Relaxed structures: Ba3Ta2O8

In Ba3Ta2O8, every Ba atom was replaced by Ca or Pb. Each began in the structure of Ba3Ta2O8, and the atoms and the lattice relaxed within its symmetry.

Ba3Ta2O8 (R-3m), relaxed in HSE06:
{"group": "R-3m", "cell": {"a": 6.117, "c": 21.192}, "sites": [["Ba", "3a", 0, 0, 0], ["Ba", "6c", 0, 0, 0.1982], ["O", "6c", 0, 0, 0.3188], ["O", "18h", 0.0032, 0.5016, 0.2327], ["Ta", "6c", 0, 0, 0.4052]]}

Ba3Ta2O8 (R-3m), relaxed in r2SCAN+rVV10:
{"group": "R-3m", "cell": {"a": 6.02, "c": 21.338}, "sites": [["Ba", "3a", 0, 0, 0], ["Ba", "6c", 0, 0, 0.1992], ["O", "6c", 0, 0, 0.3192], ["O", "18h", 0.0009, 0.5005, 0.768], ["Ta", "6c", 0, 0, 0.4055]]}

Ca3Ta2O8 (R-3m), unstable to distortion according to a learned potential, relaxed in HSE06:
{"group": "R-3m", "cell": {"a": 5.941, "c": 18.625}, "sites": [["Ca", "3a", 0, 0, 0], ["Ca", "6c", 0, 0, 0.1843], ["O", "6c", 0, 0, 0.3029], ["O", "18h", 0.01, 0.505, 0.7641], ["Ta", "6c", 0, 0, 0.4001]]}

Ca3Ta2O8 (R-3m), unstable to distortion according to a learned potential, relaxed in PBEsol:
{"group": "R-3m", "cell": {"a": 5.883, "c": 18.605}, "sites": [["Ca", "3a", 0, 0, 0], ["Ca", "6c", 0, 0, 0.1852], ["O", "6c", 0, 0, 0.303], ["O", "18h", 0.0139, 0.507, 0.7649], ["Ta", "6c", 0, 0, 0.4007]]}

Ca3Ta2O8 (R-3m), unstable to distortion according to a learned potential, relaxed in r2SCAN+rVV10:
{"group": "R-3m", "cell": {"a": 5.856, "c": 18.722}, "sites": [["Ca", "3a", 0, 0, 0], ["Ca", "6c", 0, 0, 0.1864], ["O", "6c", 0, 0, 0.3039], ["O", "18h", 0.0139, 0.507, 0.7653], ["Ta", "6c", 0, 0, 0.401]]}

Pb3Ta2O8 (R-3m), unstable to distortion according to a learned potential, relaxed in PBEsol:
{"group": "R-3m", "cell": {"a": 5.999, "c": 19.997}, "sites": [["O", "6c", 0, 0, 0.3125], ["O", "18h", 0.007, 0.5035, 0.7663], ["Pb", "3a", 0, 0, 0], ["Pb", "6c", 0, 0, 0.1878], ["Ta", "6c", 0, 0, 0.4032]]}

Pb3Ta2O8 (R-3m), unstable to distortion according to a learned potential, relaxed in r2SCAN:
{"group": "R-3m", "cell": {"a": 6.027, "c": 20.092}, "sites": [["O", "6c", 0, 0, 0.3131], ["O", "18h", 0.0054, 0.5027, 0.7664], ["Pb", "3a", 0, 0, 0], ["Pb", "6c", 0, 0, 0.1866], ["Ta", "6c", 0, 0, 0.4033]]}

Pb3Ta2O8 (R-3m), unstable to distortion according to a learned potential, relaxed in r2SCAN+rVV10:
{"group": "R-3m", "cell": {"a": 5.969, "c": 20.11}, "sites": [["O", "6c", 0, 0, 0.3132], ["O", "18h", 0.0072, 0.5036, 0.7669], ["Pb", "3a", 0, 0, 0], ["Pb", "6c", 0, 0, 0.1884], ["Ta", "6c", 0, 0, 0.4035]]}

Pb3Ta2O8 (R-3m), held on the lattice of Ba3Ta2O8, relaxed in HSE06:
{"group": "R-3m", "cell": {"a": 6.118, "c": 21.191}, "sites": [["O", "6c", 0, 0, 0.3189], ["O", "18h", 0.0044, 0.5022, 0.7639], ["Pb", "3a", 0, 0, 0], ["Pb", "6c", 0, 0, 0.1693], ["Ta", "6c", 0, 0, 0.4029]]}

Pb3Ta2O8 (R-3m), held on the lattice of Ba3Ta2O8, relaxed in PBEsol:
{"group": "R-3m", "cell": {"a": 6.027, "c": 21.16}, "sites": [["O", "6c", 0, 0, 0.3181], ["O", "18h", 0.0077, 0.5039, 0.7655], ["Pb", "3a", 0, 0, 0], ["Pb", "6c", 0, 0, 0.1762], ["Ta", "6c", 0, 0, 0.4034]]}

Pb3Ta2O8 (R-3m), held on the lattice of Ba3Ta2O8, relaxed in r2SCAN:
{"group": "R-3m", "cell": {"a": 6.074, "c": 21.344}, "sites": [["O", "6c", 0, 0, 0.3193], ["O", "18h", 0.0061, 0.5031, 0.7647], ["Pb", "3a", 0, 0, 0], ["Pb", "6c", 0, 0, 0.1718], ["Ta", "6c", 0, 0, 0.4033]]}

Pb3Ta2O8 (R-3m), held on the lattice of Ba3Ta2O8, relaxed in r2SCAN+rVV10:
{"group": "R-3m", "cell": {"a": 6.02, "c": 21.338}, "sites": [["O", "6c", 0, 0, 0.3193], ["O", "18h", 0.0074, 0.5037, 0.7658], ["Pb", "3a", 0, 0, 0], ["Pb", "6c", 0, 0, 0.1752], ["Ta", "6c", 0, 0, 0.4037]]}
